Relaxed structures from a DFT study of gaseous RhO; name: rhodium monoxide

They can include metastable forms and fragments. An ion may have rearranged or come apart. Learned potentials proposed many of the starting structures.

The neutral form of RhO (1 O and 1 Rh atoms, quartet), relaxed in ωB97X-D3(BJ):
2
pbc="F F F"
Rh 0.436 0.708 0.166
O -0.436 -0.708 -0.166

The cation of RhO (1 O and 1 Rh atoms, charge +1, triplet), relaxed in ωB97X-D3(BJ):
2
pbc="F F F"
Rh 0.42 0.685 0.148
O -0.42 -0.685 -0.148

The anion of RhO (1 O and 1 Rh atoms, charge -1, triplet), relaxed in ωB97X-D3(BJ):
2
pbc="F F F"
Rh 0.428 0.716 0.171
O -0.428 -0.716 -0.171
